Relaxed surfaces of ZrO2 (P42/nmc)

Miller indices refer to the conventional cell with roughly a = 3.6 Å, c = 5.2 Å. A slab's termination, or an adsorbate's site, needn't be the most stable one. Unless it was free, the lattice is the bulk crystal's, which may come from another functional.

A (102) slab (20 O and 10 Zr atoms), relaxed in r2SCAN:
30
Lattice="3.6015 0 0 0 8.9003 0 0 0 26.1851" pbc="T T F"
O 0 8.883 7.374
Zr 1.801 0.413 8.221
O 1.801 2.469 8.288
Zr 0 3.102 9.522
O 0 5.387 9.556
O 0 1.072 9.668
O 1.801 7.998 9.916
O 1.801 3.758 10.425
Zr 1.801 6.011 10.465
Zr 0 0.128 11.442
O 0 2.537 11.707
O 0 6.994 11.709
O 1.801 0.696 12.256
O 1.801 5.27 12.416
Zr 1.801 3.175 12.557
Zr 0 6.116 13.628
O 0 4.021 13.769
O 0 8.595 13.929
O 1.801 2.297 14.476
O 1.801 6.755 14.478
Zr 1.801 0.263 14.743
Zr 0 3.28 15.72
O 0 5.534 15.76
O 0 1.293 16.269
O 1.801 8.219 16.517
O 1.801 3.904 16.629
Zr 1.801 6.189 16.663
O 0 6.823 17.897
Zr 0 8.878 17.964
O 1.801 0.409 18.811

A (101) slab (40 O and 20 Zr atoms), relaxed in r2SCAN:
60
Lattice="3.6015 0 0 0 12.6971 0 0 0 28.6621" pbc="T T F"
O 1.511 3.046 7.473
O 2.089 9.394 7.473
O 3.439 0.262 7.775
O 0.161 6.61 7.775
Zr 1.62 1.227 8.367
Zr 1.98 7.575 8.367
Zr 0.219 4.335 8.488
Zr 3.38 10.684 8.488
O 1.949 5.154 9.048
O 1.651 11.502 9.048
O 3.452 2.461 9.319
O 0.147 8.81 9.319
O 1.659 0.989 10.439
O 1.941 7.338 10.439
O 0.121 4.594 10.744
O 3.479 10.942 10.744
Zr 1.924 5.474 11.331
Zr 1.676 11.822 11.331
Zr 0.039 2.273 11.367
Zr 3.561 8.621 11.367
O 1.835 3.127 11.948
O 1.764 9.475 11.948
O 3.5 0.39 12.236
O 0.1 6.739 12.236
O 1.913 5.272 13.41
O 1.687 11.621 13.41
O 0.024 2.543 13.725
O 3.576 8.892 13.725
Zr 3.582 0.213 14.318
Zr 1.818 3.403 14.297
Zr 0.018 6.562 14.318
Zr 1.782 9.751 14.297
O 1.775 1.073 14.889
O 1.825 7.421 14.889
O 0.112 4.693 15.205
O 3.487 11.041 15.205
O 1.901 3.226 16.379
O 1.699 9.575 16.379
O 3.565 0.49 16.667
O 0.035 6.838 16.667
Zr 1.76 1.343 17.248
Zr 1.839 7.692 17.248
Zr 0.123 4.491 17.284
Zr 3.477 10.839 17.284
O 1.921 5.371 17.871
O 1.678 11.72 17.871
O 0.14 2.627 18.176
O 3.46 8.976 18.176
O 1.948 1.155 19.296
O 1.652 7.504 19.296
O 0.148 4.811 19.567
O 3.452 11.16 19.567
Zr 2.02 5.63 20.127
Zr 1.58 11.978 20.127
Zr 0.179 2.389 20.248
Zr 3.42 8.738 20.248
O 1.962 3.354 20.84
O 1.638 9.703 20.84
O 0.289 0.571 21.142
O 3.311 6.919 21.142

A (001) slab (12 O and 6 Zr atoms), relaxed in r2SCAN:
18
Lattice="3.6015 0 0 0 3.6015 0 0 0 30.1278" pbc="T T F"
O 1.801 0 7.523
Zr 1.801 1.801 8.458
O 0 1.801 9.387
O 1.801 0 10.147
Zr 0 0 11.113
O 0 1.801 12.104
O 1.801 0 12.752
Zr 1.801 1.801 13.749
O 0 1.801 14.753
O 1.801 0 15.375
Zr 0 0 16.378
O 0 1.801 17.376
O 1.801 0 18.024
Zr 1.801 1.801 19.014
O 0 1.801 19.981
O 1.801 0 20.741
Zr 0 0 21.67
O 0 1.801 22.604

A (201) slab (28 O and 14 Zr atoms), relaxed in r2SCAN:
42
Lattice="3.6015 0 0 0 11.0591 0 0 0 27.0993" pbc="T T F"
O 1.801 3.669 7.692
Zr 0 4.952 8.36
O 1.801 6.118 8.398
O 0 0.986 8.5
Zr 1.801 2.033 8.948
O 1.801 8.855 9.142
O 0 3.402 9.559
Zr 0 10.126 9.797
O 1.801 0.073 10.11
O 0 5.925 10.228
Zr 1.801 7.193 10.27
O 1.801 2.419 10.982
O 0 8.387 10.98
Zr 0 3.84 11.622
O 0 10.851 11.819
O 1.801 4.754 11.981
Zr 1.801 0.779 12.223
O 1.801 7.268 12.559
O 0 2.185 12.815
Zr 0 8.632 13.155
O 1.801 9.723 13.326
O 0 4.646 13.774
Zr 1.801 5.737 13.944
O 1.801 1.125 14.284
O 0 7.1 14.54
Zr 0 2.531 14.876
O 0 9.615 15.118
O 1.801 3.518 15.281
Zr 1.801 10.528 15.478
O 0 0.891 16.117
O 1.801 5.982 16.119
Zr 0 7.176 16.83
O 1.801 8.444 16.871
O 0 3.236 16.989
Zr 1.801 4.243 17.302
O 1.801 10.967 17.541
O 0 5.514 17.957
Zr 0 1.276 18.151
O 1.801 2.323 18.6
O 0 8.251 18.701
Zr 1.801 9.416 18.74
O 0 10.7 19.407
